Relaxed point defects in ScAl3C3 (Pnma)

Each is one defect in a periodic cell, named by the atoms that it adds and removes. Nearby atoms may have rearranged, and its site needn't be the most stable one. Unless it was free, the lattice is the bulk crystal's, which may come from another functional.

Sc in place of one C atom (Al48C47Sc17, charge +4, atomic moments summing to 0.6 μB), relaxed in r2SCAN+rVV10:
112
Lattice="0 6.6835 -5.7935 0 -6.6835 -5.7935 -16.6875 0 0" pbc="T T T"
Sc -8.303 0.832 -10.2
Sc -0.105 0.832 -10.207
C -9.9 -0.865 -9.239
Al -2.177 -0.878 -9.225
C -15.398 -0.82 -9.233
Al -6.154 -0.803 -9.206
C -4.166 -0.837 -9.214
Al -12.219 -0.723 -9.241
Al -12.217 2.387 -9.241
C -15.397 2.483 -9.233
C -9.901 2.529 -9.239
Al -6.154 2.469 -9.201
C -4.166 2.501 -9.214
Al -2.178 2.541 -9.231
Al -14.698 0.832 -8.387
C -6.877 -2.5 -8.257
Al -10.301 0.832 -8.254
Al -10.534 -2.572 -8.226
Al -4.221 -2.51 -8.249
C -1.416 -2.52 -8.234
Al -14.573 -2.324 -8.222
C -12.545 -2.324 -8.16
C -6.967 0.832 -8.238
Al -4.002 0.832 -8.242
C -1.539 0.832 -8.239
Sc -16.672 -4.159 -7.261
Sc -8.261 -4.186 -7.278
Sc -8.274 -0.895 -7.293
Sc -0.082 -0.824 -7.276
Sc -0.082 2.487 -7.278
Sc -8.274 2.561 -7.291
Sc -12.585 0.832 -6.711
Al -2.181 -5.849 -6.368
C -9.689 -2.577 -6.364
C -15.16 0.832 -6.388
C -9.692 4.241 -6.363
C -15.117 -5.852 -6.305
Al -12.757 -5.851 -6.341
C -9.671 -5.851 -6.276
Al -6.158 -5.855 -6.283
C -4.164 -5.851 -6.329
C -15.122 -2.482 -6.276
Al -6.157 -2.505 -6.303
C -4.169 -2.505 -6.318
Al -2.178 -2.518 -6.318
C -10.011 0.832 -6.267
Al -6.176 0.834 -6.321
C -4.177 0.832 -6.313
Al -2.184 0.83 -6.28
C -15.126 4.146 -6.277
Al -6.156 4.17 -6.302
C -4.168 4.17 -6.317
Al -2.177 4.182 -6.32
Al -12.776 -2.479 -6.235
Al -12.772 4.143 -6.234
C -12.514 -4.196 -5.356
Al -10.498 -4.192 -5.438
Al -4.195 -4.183 -5.353
C -1.438 -4.174 -5.371
Al -10.477 -1.052 -5.437
C -6.93 -0.842 -5.365
C -6.933 2.507 -5.364
Al -10.477 2.715 -5.435
Al -4.175 5.848 -5.353
C -1.445 5.839 -5.369
C -12.515 5.86 -5.356
Al -10.498 5.857 -5.438
Al -14.542 -4.19 -5.267
C -6.869 -4.183 -5.341
Al -14.569 -0.78 -5.339
Al -4.144 -0.838 -5.345
C -1.442 -0.831 -5.327
Al -14.569 2.445 -5.34
Al -4.136 2.502 -5.345
C -1.445 2.495 -5.328
C -6.877 5.846 -5.342
Al -14.542 5.853 -5.267
C -12.495 -0.797 -5.21
C -12.495 2.46 -5.21
Sc -8.304 -2.526 -4.398
Sc -0.031 -2.517 -4.373
Sc -8.408 0.832 -4.385
Sc -0.074 0.833 -4.362
Sc -8.305 4.19 -4.399
Sc -0.031 4.18 -4.373
Al -11.564 0.831 -4.344
Al -6.181 -0.856 -3.463
C -9.862 -0.777 -3.454
C -9.861 2.441 -3.452
Al -6.18 2.519 -3.464
C -15.093 -0.886 -3.378
C -4.172 -0.837 -3.419
Al -2.181 -0.821 -3.375
C -4.171 2.502 -3.419
Al -2.181 2.487 -3.375
C -15.092 2.551 -3.38
Al -12.9 -1.019 -3.286
Al -12.899 2.683 -3.287
C -6.879 -2.518 -2.463
Al -4.215 -2.509 -2.455
Al -14.587 0.833 -2.451
C -12.496 0.832 -2.525
C -6.79 0.831 -2.462
Al -4.392 0.832 -2.46
C -1.332 0.833 -2.455
Al -14.574 -2.696 -2.428
C -12.546 -2.695 -2.366
C -1.418 -2.5 -2.441
Al -10.535 -2.447 -2.432
Al -10.451 0.832 -2.239
Sc -16.675 -0.86 -1.467
Sc -8.264 -0.834 -1.485

Sc in place of one C atom (Al48C47Sc17, charge +6, atomic moments summing to 0.4 μB), relaxed in r2SCAN+rVV10:
112
Lattice="0 6.6835 -5.7935 0 -6.6835 -5.7935 -16.6875 0 0" pbc="T T T"
Sc -8.22 0.853 -10.166
Sc -0.037 0.843 -10.146
Al -12.929 -0.827 -9.293
C -15.086 -0.804 -9.204
Al -6.105 -0.826 -9.202
C -4.127 -0.822 -9.169
C -15.121 2.517 -9.164
Al -6.094 2.49 -9.189
C -4.12 2.506 -9.171
Al -2.137 2.517 -9.154
Al -12.836 2.552 -9.159
C -9.653 2.63 -9.225
C -9.81 -0.809 -9.079
Al -2.143 -0.816 -9.143
Al -10.588 1.051 -8.776
Al -10.436 -2.751 -8.354
Al -14.604 -2.478 -8.193
C -6.864 -2.499 -8.207
Al -4.119 -2.49 -8.199
C -1.387 -2.475 -8.19
C -12.483 -2.425 -8.155
C -12.479 0.838 -8.164
C -6.878 0.839 -8.21
Al -4.119 0.842 -8.191
C -1.384 0.845 -8.18
Al -14.605 0.86 -8.195
Sc -8.181 -0.919 -7.31
Sc -8.214 2.6 -7.316
Sc -8.266 -4.216 -7.211
Sc -0.038 -4.173 -7.224
Sc -11.321 -0.79 -7.221
Sc -0.046 -0.813 -7.222
Sc -0.024 2.543 -7.222
Al -6.089 -5.862 -6.288
C -15.373 -5.837 -6.283
Al -12.25 -5.827 -6.29
C -9.886 -5.821 -6.269
C -4.114 -5.839 -6.282
Al -2.133 -5.824 -6.267
Al -6.106 -2.541 -6.282
C -4.122 -2.492 -6.27
C -9.792 -2.407 -6.318
C -4.13 0.845 -6.267
Al -6.141 0.863 -6.29
C -15.259 4.226 -6.277
Al -12.583 4.229 -6.3
C -9.754 4.162 -6.255
Al -6.101 4.212 -6.269
C -4.122 4.186 -6.274
Al -2.141 4.171 -6.28
Al -12.926 -2.603 -6.205
C -15.082 -2.515 -6.244
Al -2.14 -2.463 -6.248
Al -2.142 0.84 -6.238
C -15.066 0.89 -6.243
Al -12.925 0.984 -6.185
Al -14.551 5.92 -5.438
Al -14.559 -4.306 -5.32
C -12.522 -4.209 -5.269
C -6.854 -4.19 -5.326
Al -4.083 -4.17 -5.31
C -1.411 -4.151 -5.295
Al -10.507 -4.076 -5.323
Al -14.601 -0.815 -5.283
C -12.476 -0.804 -5.324
C -6.799 -0.827 -5.306
Al -4.286 -0.821 -5.307
C -1.31 -0.818 -5.305
C -6.86 2.51 -5.312
Al -4.168 2.515 -5.308
C -1.366 2.522 -5.301
Al -14.584 2.645 -5.273
C -12.534 2.602 -5.26
C -12.526 5.885 -5.349
C -6.881 5.858 -5.316
Al -4.022 5.859 -5.307
C -1.455 5.859 -5.294
Al -10.583 2.667 -5.207
Al -10.518 5.818 -5.247
Al -10.587 -1.223 -4.854
Sc -8.222 4.141 -4.392
Sc -0.026 4.223 -4.351
Sc -16.675 -2.514 -4.325
Sc -8.176 -2.488 -4.329
Sc -16.679 0.87 -4.307
Sc -8.199 0.805 -4.235
C -9.666 2.409 -3.452
C -15.111 -0.799 -3.353
C -4.124 -0.828 -3.381
Al -2.137 -0.845 -3.415
Al -6.108 2.504 -3.356
C -4.127 2.524 -3.378
Al -2.135 2.547 -3.392
Al -12.831 -0.789 -3.337
C -9.64 -0.843 -3.279
Al -6.104 -0.817 -3.319
C -15.138 2.543 -3.346
Al -12.778 2.542 -3.336
Al -10.513 0.818 -2.483
Al -14.565 -2.48 -2.364
C -12.523 -2.481 -2.426
Al -10.517 -2.509 -2.372
C -6.83 -2.515 -2.407
Al -4.144 -2.503 -2.413
C -1.389 -2.5 -2.418
C -6.894 0.843 -2.404
Al -4.006 0.847 -2.419
C -12.515 0.877 -2.41
C -1.448 0.857 -2.426
Al -14.537 0.877 -2.311
Sc -8.324 -0.823 -1.39
Sc -0.044 -0.812 -1.446

Al in place of one C atom (Al49C47Sc16, charge -1), relaxed in r2SCAN+rVV10:
112
Lattice="0 6.6835 -5.7935 0 -6.6835 -5.7935 -16.6875 0 0" pbc="T T T"
Sc -0.034 0.834 -10.174
Sc -8.325 0.834 -10.127
C -15.286 -0.882 -9.247
Al -12.356 -0.845 -9.189
C -9.838 -0.826 -9.19
C -4.2 -0.838 -9.178
Al -2.202 -0.842 -9.242
Al -12.36 2.514 -9.189
C -9.836 2.494 -9.19
C -4.2 2.507 -9.178
Al -2.202 2.51 -9.243
C -15.285 2.551 -9.247
Al -6.182 -0.83 -9.118
Al -6.182 2.499 -9.118
Al -14.471 0.834 -8.529
C -1.595 0.834 -8.261
Al -14.503 -2.482 -8.173
C -12.491 -2.499 -8.2
Al -10.471 -2.495 -8.217
C -6.948 -2.502 -8.209
Al -4.067 -2.509 -8.209
C -1.563 -2.519 -8.207
C -12.485 0.834 -8.231
Al -10.497 0.835 -8.171
C -6.954 0.834 -8.192
Al -3.985 0.834 -8.204
Sc -8.317 -4.173 -7.25
Sc -0.095 -0.94 -7.304
Sc -0.094 2.609 -7.304
Sc -16.662 -4.181 -7.245
Sc -8.333 -0.815 -7.227
Sc -8.333 2.483 -7.227
C -15.089 -5.849 -6.289
Al -12.781 -5.849 -6.28
C -9.683 -5.849 -6.273
Al -6.207 -5.849 -6.314
C -4.211 -5.849 -6.275
Al -2.198 -2.592 -6.259
C -15.3 -2.542 -6.282
Al -12.3 -2.515 -6.277
C -9.859 -2.515 -6.276
C -4.199 -2.51 -6.28
Al -6.178 -2.447 -6.29
Al -15.273 0.834 -6.289
Al -12.706 0.834 -6.269
C -9.748 0.835 -6.28
Al -6.142 0.834 -6.259
C -4.165 0.834 -6.279
Al -2.094 0.834 -6.29
Al -6.178 4.116 -6.291
C -15.301 4.211 -6.283
Al -12.298 4.184 -6.276
C -9.86 4.184 -6.275
C -4.199 4.178 -6.28
Al -2.198 4.26 -6.259
Al -2.208 -5.849 -6.244
C -12.502 -4.184 -5.321
Al -10.497 -4.242 -5.341
C -6.833 -4.165 -5.307
Al -4.378 -4.176 -5.311
C -1.427 -4.202 -5.317
Al -14.523 -4.124 -5.322
C -12.473 -0.86 -5.287
C -1.635 -0.877 -5.301
Al -10.49 -0.793 -5.326
C -6.973 -0.834 -5.308
Al -3.924 -0.835 -5.317
C -12.473 2.529 -5.287
Al -10.491 2.461 -5.323
C -6.972 2.502 -5.309
Al -3.924 2.503 -5.317
C -1.635 2.546 -5.301
Al -14.523 5.792 -5.322
C -6.833 5.834 -5.307
Al -4.377 5.844 -5.312
C -12.502 5.852 -5.321
Al -10.497 5.911 -5.341
C -1.428 5.871 -5.317
Al -14.458 -1.095 -5.151
Al -14.459 2.764 -5.154
Sc -8.341 -2.505 -4.349
Sc -0.025 -2.534 -4.35
Sc -8.326 0.835 -4.346
Sc -8.341 4.173 -4.349
Sc -0.025 4.203 -4.349
Sc -0.05 0.834 -4.223
Al -6.167 -0.852 -3.406
Al -12.313 -0.839 -3.36
C -9.853 -0.83 -3.37
C -4.193 -0.836 -3.384
Al -12.328 2.507 -3.359
C -9.846 2.499 -3.37
Al -6.167 2.52 -3.406
C -4.193 2.504 -3.384
C -15.292 -0.877 -3.311
Al -2.182 -0.827 -3.348
C -15.287 2.546 -3.311
Al -2.182 2.496 -3.348
Al -14.502 0.832 -2.483
Al -14.502 -2.53 -2.379
C -12.491 -2.516 -2.406
Al -10.47 -2.522 -2.422
C -6.95 -2.513 -2.415
Al -4.062 -2.506 -2.415
C -1.565 -2.496 -2.413
C -12.495 0.834 -2.407
C -6.916 0.834 -2.434
Al -4.154 0.834 -2.414
C -1.512 0.834 -2.377
Al -10.489 0.837 -2.344
Sc -16.663 -0.834 -1.452
Sc -8.318 -0.842 -1.456
